Relaxed structures from a DFT study of interstitial C at the I2 stacking fault on (0001) in Ti (P63/mmc)

They can include metastable forms and reference structures, such as a clean host or a free molecule. Learned potentials proposed many of the starting structures, and made any amorphous part.

A guest at one site (CTi120), relaxed in r2SCAN:
121
Lattice="8.8077 -5.0851 0 0 10.1703 0 -1.468 -0.8475 23.2781" pbc="T T T"
Ti 8.655 -3.478 2.282
Ti 4.249 -0.935 2.285
Ti 7.187 -0.933 2.277
Ti 2.781 1.607 2.286
Ti 5.718 1.608 2.278
Ti 8.655 1.607 2.279
Ti 1.314 4.15 2.285
Ti 4.25 4.15 2.278
Ti 7.187 4.151 2.277
Ti 2.784 6.692 2.277
Ti 5.718 6.694 2.279
Ti 1.315 9.237 2.282
Ti 7.039 -2.709 4.59
Ti 2.64 -0.17 4.608
Ti 5.572 -0.171 4.601
Ti 8.51 -0.172 4.604
Ti 1.171 2.374 4.608
Ti 4.11 2.375 4.6
Ti 7.042 2.369 4.599
Ti 2.637 4.913 4.601
Ti 5.571 4.916 4.599
Ti 8.506 4.912 4.596
Ti 1.172 7.453 4.59
Ti 4.105 7.458 4.604
Ti 8.345 -3.641 6.919
Ti 3.965 -1.117 6.943
Ti 6.891 -1.101 6.922
Ti 2.498 1.443 6.936
Ti 5.42 1.429 6.926
Ti 8.349 1.438 6.926
Ti 1.014 3.994 6.943
Ti 3.946 3.982 6.926
Ti 6.857 3.96 6.914
Ti 2.491 6.521 6.922
Ti 5.419 6.513 6.926
Ti 1.018 9.05 6.919
Ti 6.733 -2.857 9.225
Ti 2.345 -0.331 9.239
Ti 0.885 2.198 9.239
Ti 3.844 2.221 9.238
Ti 8.209 4.741 9.186
Ti 0.891 7.262 9.225
Ti 5.29 -0.336 9.263
Ti 8.218 -0.334 9.266
Ti 6.753 2.201 9.268
Ti 5.282 4.75 9.268
Ti 2.353 4.752 9.263
Ti 3.818 7.286 9.266
C 0.81 0.469 10.437
Ti 5.138 -3.81 11.612
Ti 0.735 -1.26 11.635
Ti 3.695 -1.289 11.65
Ti 6.61 -1.263 11.609
Ti -0.725 1.269 11.635
Ti 5.146 1.274 11.606
Ti 0.729 3.847 11.65
Ti 3.675 3.822 11.606
Ti 6.584 3.803 11.637
Ti -0.732 6.357 11.612
Ti 2.21 6.358 11.609
Ti 2.219 1.282 11.689
Ti 6.463 -3.03 13.931
Ti -0.877 -0.505 13.939
Ti 5.009 -0.49 13.948
Ti 6.482 2.042 13.949
Ti 2.079 4.585 13.948
Ti 5.008 4.595 13.949
Ti 0.606 7.114 13.931
Ti 3.537 -3.046 13.952
Ti 2.083 -0.505 13.955
Ti 0.603 2.059 13.955
Ti 3.571 2.063 13.961
Ti -0.87 4.588 13.952
Ti 4.856 -3.976 16.274
Ti 0.449 -1.436 16.267
Ti 3.389 -1.438 16.285
Ti 6.323 -1.434 16.27
Ti -1.02 1.109 16.267
Ti 1.922 1.111 16.279
Ti 4.857 1.108 16.275
Ti 6.318 3.649 16.275
Ti 0.448 3.656 16.285
Ti 3.386 3.655 16.275
Ti -1.017 6.195 16.274
Ti 1.919 6.195 16.27
Ti 3.241 -3.214 18.598
Ti 6.179 -3.212 18.589
Ti -1.161 -0.669 18.589
Ti 1.773 -0.669 18.593
Ti 4.71 -0.67 18.596
Ti 0.306 1.872 18.593
Ti 3.241 1.872 18.597
Ti 6.178 1.874 18.597
Ti -1.164 4.416 18.598
Ti 1.773 4.417 18.596
Ti 4.711 4.416 18.597
Ti 0.307 6.959 18.589
Ti 4.554 -4.149 20.916
Ti 0.15 -1.607 20.913
Ti 3.084 -1.606 20.918
Ti 6.021 -1.608 20.914
Ti -1.318 0.935 20.913
Ti 1.616 0.935 20.917
Ti 4.554 0.935 20.915
Ti 0.15 3.477 20.918
Ti 3.086 3.478 20.915
Ti 6.022 3.478 20.915
Ti -1.318 6.02 20.916
Ti 1.617 6.021 20.914
Ti 2.939 -3.386 23.238
Ti 5.876 -3.388 23.235
Ti -1.464 -0.844 23.235
Ti 1.47 -0.844 23.239
Ti 4.407 -0.845 23.236
Ti 0.003 1.698 23.239
Ti 2.938 1.698 23.238
Ti 5.875 1.698 23.238
Ti -1.464 4.24 23.238
Ti 1.47 4.241 23.236
Ti 4.406 4.241 23.238
Ti 0.003 6.785 23.235

A guest at one site (CTi120), relaxed in r2SCAN:
121
Lattice="8.8077 -5.0851 0 0 10.1703 0 -1.468 -0.8475 23.2781" pbc="T T T"
Ti 5.873 -3.391 2.273
Ti 1.468 -0.849 2.282
Ti 4.406 -0.849 2.267
Ti 7.341 -0.849 2.262
Ti -0.001 1.695 2.282
Ti 2.936 1.694 2.271
Ti 5.872 1.694 2.272
Ti 1.469 4.239 2.267
Ti 4.404 4.237 2.272
Ti 7.339 4.236 2.255
Ti 0 6.78 2.273
Ti 2.936 6.78 2.262
Ti 4.399 -2.553 4.576
Ti 7.325 -2.53 4.593
Ti -0.014 -0.009 4.59
Ti 2.945 -0.002 4.591
Ti 5.882 0.001 4.576
Ti 4.414 2.548 4.592
Ti 7.341 2.54 4.576
Ti 1.472 2.55 4.591
Ti -0.011 5.084 4.576
Ti 2.942 5.092 4.576
Ti 5.871 5.086 4.576
Ti 1.472 7.607 4.593
Ti 5.87 -3.402 6.916
Ti 4.443 -0.871 6.888
Ti 1.468 -0.848 6.905
Ti 7.348 -0.843 6.92
Ti 0.001 1.694 6.905
Ti 2.936 1.694 6.906
Ti 5.873 1.684 6.916
Ti 4.396 4.242 6.916
Ti 7.301 4.214 6.891
Ti 1.468 4.282 6.888
Ti -0.01 6.783 6.916
Ti 2.944 6.783 6.92
C 1.468 0.847 8.129
Ti 4.406 -2.533 9.269
Ti 7.269 -2.505 9.306
Ti -0.031 -0.019 9.318
Ti 2.966 -0.02 9.319
Ti 5.863 -0.008 9.27
Ti 1.466 2.577 9.319
Ti 4.474 2.582 9.306
Ti 7.337 2.551 9.27
Ti 0.01 5.08 9.269
Ti 2.926 5.08 9.27
Ti 5.879 5.077 9.27
Ti 1.467 7.546 9.306
Ti 7.344 -4.225 11.618
Ti 2.924 -1.7 11.617
Ti 5.855 -1.685 11.647
Ti 7.341 0.848 11.602
Ti 4.403 0.86 11.617
Ti -0.01 3.381 11.617
Ti 2.947 3.381 11.617
Ti 5.89 3.4 11.647
Ti 1.469 5.912 11.647
Ti 4.405 5.932 11.602
Ti 0.014 8.471 11.618
Ti 1.469 0.847 11.765
Ti 5.865 -3.415 13.964
Ti 1.469 -0.897 13.982
Ti 4.372 -0.828 13.965
Ti 7.358 -0.828 13.964
Ti -0.041 1.72 13.982
Ti 2.981 1.72 13.981
Ti 5.881 1.67 13.964
Ti 1.469 4.199 13.965
Ti 4.388 4.257 13.964
Ti 7.374 4.257 13.964
Ti -0.024 6.785 13.964
Ti 2.963 6.785 13.964
Ti 7.335 -4.24 16.304
Ti 2.941 -1.699 16.304
Ti 5.874 -1.696 16.266
Ti 1.469 0.847 16.287
Ti 4.41 0.846 16.304
Ti 7.341 0.847 16.304
Ti -0.001 3.395 16.304
Ti 2.939 3.395 16.304
Ti 5.873 3.39 16.265
Ti 1.469 5.933 16.266
Ti 4.405 5.933 16.304
Ti -0.003 8.471 16.304
Ti 5.872 -3.373 18.602
Ti 4.419 -0.857 18.6
Ti 7.325 -0.856 18.602
Ti 1.468 -0.832 18.601
Ti 0.015 1.686 18.601
Ti 2.922 1.686 18.602
Ti 5.874 1.713 18.601
Ti 4.421 4.229 18.601
Ti 7.326 4.229 18.601
Ti 1.468 4.254 18.6
Ti 0.016 6.77 18.602
Ti 2.922 6.77 18.602
Ti 7.341 -4.238 20.916
Ti 2.935 -1.694 20.913
Ti 5.872 -1.696 20.931
Ti 1.468 0.846 20.935
Ti 4.405 0.847 20.914
Ti 7.341 0.847 20.915
Ti 0.001 3.388 20.913
Ti 2.937 3.389 20.914
Ti 5.874 3.391 20.93
Ti 1.468 5.932 20.931
Ti 4.405 5.933 20.915
Ti 0.001 8.475 20.916
Ti 2.946 -3.386 23.229
Ti 5.874 -3.402 23.234
Ti 1.468 -0.858 23.237
Ti -1.457 -0.842 23.236
Ti 4.396 -0.843 23.229
Ti -0.009 1.699 23.237
Ti 2.944 1.699 23.234
Ti 5.872 1.684 23.229
Ti -1.458 4.243 23.229
Ti 1.469 4.227 23.229
Ti 4.395 4.242 23.229
Ti -0.008 6.786 23.234

A guest at one site (CTi120), relaxed in r2SCAN:
121
Lattice="8.8077 -5.0851 0 0 10.1703 0 -1.468 -0.8475 23.2781" pbc="T T T"
Ti 5.869 -3.397 2.266
Ti 1.468 -0.863 2.264
Ti 4.425 -0.859 2.274
Ti 7.345 -0.842 2.266
Ti -0.013 1.703 2.264
Ti 2.95 1.703 2.264
Ti 5.874 1.689 2.266
Ti 4.399 4.243 2.266
Ti 7.319 4.226 2.274
Ti 1.468 4.262 2.274
Ti -0.007 6.782 2.266
Ti 2.943 6.782 2.266
Ti 0 0 4.547
Ti 2.935 0 4.548
Ti 1.467 2.542 4.548
Ti 4.403 -2.547 4.591
Ti 7.313 -2.528 4.557
Ti 5.875 0.003 4.591
Ti 7.339 2.538 4.591
Ti 4.43 2.558 4.558
Ti -0.005 5.087 4.591
Ti 2.94 5.087 4.591
Ti 5.867 5.088 4.591
Ti 1.467 7.597 4.557
C 1.467 0.847 5.767
Ti 5.868 -3.391 6.946
Ti 7.338 -0.846 6.945
Ti 5.874 1.694 6.946
Ti 4.404 4.24 6.946
Ti -0.003 6.778 6.946
Ti 2.936 6.778 6.945
Ti 4.432 -0.864 6.974
Ti 1.468 -0.85 6.978
Ti -0.002 1.696 6.978
Ti 2.936 1.695 6.978
Ti 7.31 4.22 6.975
Ti 1.467 4.27 6.974
Ti 4.401 -2.546 9.287
Ti 7.323 -2.534 9.288
Ti -0.007 -0.004 9.287
Ti 2.942 -0.004 9.288
Ti 5.873 0.002 9.287
Ti 1.467 2.55 9.288
Ti 7.34 2.539 9.288
Ti 4.419 2.552 9.287
Ti -0.005 5.085 9.287
Ti 2.938 5.085 9.287
Ti 5.869 5.087 9.288
Ti 1.467 7.609 9.288
Ti 7.338 -4.234 11.636
Ti 2.936 -1.698 11.636
Ti 5.87 -1.692 11.635
Ti 1.469 0.848 11.637
Ti 7.341 0.848 11.635
Ti 4.409 0.851 11.636
Ti -0.003 3.392 11.636
Ti 2.941 3.393 11.636
Ti 5.876 3.393 11.636
Ti 1.469 5.93 11.635
Ti 4.405 5.934 11.635
Ti 0.002 8.472 11.636
Ti 5.873 -3.39 13.965
Ti 1.47 -0.848 13.965
Ti 4.404 -0.846 13.965
Ti 7.342 -0.846 13.965
Ti 0 1.697 13.965
Ti 2.939 1.697 13.964
Ti 5.874 1.695 13.965
Ti 1.47 4.237 13.965
Ti 4.405 4.239 13.965
Ti 7.343 4.24 13.965
Ti 0.001 6.782 13.965
Ti 2.938 6.781 13.965
Ti 7.342 -4.237 16.291
Ti 2.937 -1.694 16.291
Ti 5.873 -1.694 16.289
Ti 1.47 0.849 16.29
Ti 4.405 0.849 16.291
Ti 7.341 0.849 16.29
Ti 0.001 3.391 16.291
Ti 2.937 3.391 16.291
Ti 5.874 3.391 16.29
Ti 1.469 5.933 16.289
Ti 4.405 5.934 16.29
Ti 0.002 8.477 16.291
Ti 5.874 -3.39 18.596
Ti 1.469 -0.846 18.598
Ti 4.405 -0.847 18.597
Ti 7.341 -0.847 18.597
Ti 0.002 1.695 18.598
Ti 2.936 1.695 18.597
Ti 5.873 1.697 18.597
Ti 1.469 4.239 18.597
Ti 4.406 4.238 18.597
Ti 7.341 4.239 18.598
Ti 0.001 6.782 18.596
Ti 2.937 6.782 18.597
Ti 7.342 -4.237 20.918
Ti 2.936 -1.694 20.917
Ti 5.872 -1.694 20.912
Ti 1.468 0.848 20.919
Ti 4.406 0.848 20.913
Ti 7.34 0.848 20.912
Ti 0.001 3.39 20.917
Ti 2.937 3.392 20.913
Ti 5.873 3.391 20.917
Ti 1.469 5.933 20.912
Ti 4.404 5.933 20.912
Ti 0.001 8.477 20.918
Ti 5.867 -3.387 23.217
Ti 1.472 -0.849 23.228
Ti 4.404 -0.846 23.224
Ti 7.34 -0.848 23.223
Ti 0.001 1.699 23.228
Ti 2.941 1.698 23.217
Ti 5.873 1.695 23.224
Ti 1.469 4.238 23.224
Ti 4.405 4.239 23.224
Ti 7.337 4.236 23.227
Ti 0.001 6.775 23.217
Ti 2.936 6.78 23.223

A guest at one site (CTi120), relaxed in r2SCAN:
121
Lattice="8.8077 -5.0851 0 0 10.1703 0 -1.468 -0.8475 23.2781" pbc="T T T"
Ti 7.317 -2.528 0
Ti 0 0.002 0.012
Ti 2.935 0.002 0.012
Ti 1.467 2.544 0.012
Ti 4.426 2.558 0
Ti 1.467 7.603 0
Ti 5.869 -3.395 2.301
Ti 1.467 -0.862 2.302
Ti 4.424 -0.858 2.293
Ti 7.344 -0.841 2.301
Ti -0.015 1.705 2.302
Ti 2.949 1.705 2.302
Ti 5.872 1.69 2.301
Ti 4.398 4.244 2.301
Ti 7.318 4.227 2.293
Ti 1.467 4.264 2.293
Ti -0.007 6.784 2.301
Ti 2.942 6.784 2.301
Ti 4.402 -2.541 4.612
Ti 7.334 -2.538 4.619
Ti -0.004 0 4.609
Ti 2.938 0 4.608
Ti 5.871 0.002 4.612
Ti 1.467 2.548 4.608
Ti 4.408 2.547 4.619
Ti 7.339 2.544 4.612
Ti -0.002 5.087 4.612
Ti 2.936 5.087 4.612
Ti 5.871 5.088 4.612
Ti 1.467 7.624 4.619
Ti 5.87 -3.389 6.937
Ti 1.467 -0.845 6.932
Ti 4.402 -0.845 6.933
Ti 7.338 -0.846 6.937
Ti 0 1.696 6.932
Ti 2.933 1.696 6.931
Ti 5.871 1.696 6.937
Ti 1.467 4.238 6.933
Ti 4.402 4.24 6.937
Ti 7.339 4.239 6.933
Ti -0.002 6.781 6.937
Ti 2.935 6.781 6.937
Ti 4.403 -2.541 9.267
Ti 7.339 -2.542 9.268
Ti 0 0.002 9.268
Ti 2.934 0.003 9.267
Ti 5.871 0.001 9.267
Ti 1.467 2.543 9.267
Ti 4.403 2.544 9.267
Ti 7.339 2.544 9.268
Ti -0.001 5.086 9.267
Ti 2.935 5.087 9.267
Ti 5.871 5.087 9.268
Ti 1.467 7.63 9.268
Ti 7.341 -4.236 11.611
Ti 2.936 -1.692 11.609
Ti 5.873 -1.693 11.61
Ti 1.468 0.85 11.609
Ti 4.404 0.85 11.61
Ti 7.34 0.85 11.61
Ti 0.001 3.392 11.609
Ti 2.936 3.393 11.61
Ti 5.873 3.393 11.61
Ti 1.468 5.936 11.61
Ti 4.404 5.935 11.61
Ti 0 8.479 11.611
Ti 5.873 -3.388 13.945
Ti 1.468 -0.844 13.946
Ti 4.405 -0.844 13.94
Ti 7.34 -0.844 13.94
Ti 0.001 1.697 13.946
Ti 2.937 1.698 13.944
Ti 5.873 1.697 13.94
Ti 1.469 4.241 13.94
Ti 4.404 4.241 13.94
Ti 7.342 4.241 13.946
Ti 0.001 6.784 13.945
Ti 2.937 6.782 13.94
Ti 7.337 -4.233 16.269
Ti 2.941 -1.695 16.258
Ti 5.873 -1.692 16.266
Ti 4.405 0.849 16.266
Ti 1.471 0.852 16.268
Ti 7.339 0.85 16.266
Ti 0.001 3.398 16.258
Ti 2.936 3.393 16.266
Ti 5.867 3.39 16.258
Ti 1.469 5.935 16.266
Ti 4.404 5.934 16.266
Ti 0.001 8.474 16.269
Ti 5.851 -3.376 18.584
Ti 1.482 -0.853 18.575
Ti 4.406 -0.838 18.577
Ti 7.333 -0.847 18.576
Ti 0.001 1.714 18.575
Ti 2.957 1.709 18.584
Ti 5.877 1.693 18.577
Ti 1.475 4.238 18.577
Ti 4.403 4.246 18.577
Ti 7.326 4.232 18.576
Ti 0 6.758 18.584
Ti 2.931 6.778 18.576
Ti 7.34 -4.235 20.865
Ti 2.959 -1.706 20.877
Ti 5.871 -1.69 20.911
Ti 1.467 0.849 20.865
Ti 4.407 0.849 20.911
Ti 7.337 0.847 20.911
Ti 0 3.419 20.877
Ti 2.937 3.395 20.911
Ti 5.849 3.379 20.877
Ti 1.47 5.932 20.911
Ti 4.4 5.934 20.911
Ti 0 8.478 20.865
C 0 0.002 22.078
Ti 4.407 -0.844 23.245
Ti 7.337 -0.843 23.244
Ti 5.87 1.694 23.245
Ti 1.47 4.242 23.245
Ti 4.4 4.24 23.245
Ti 2.936 6.779 23.244
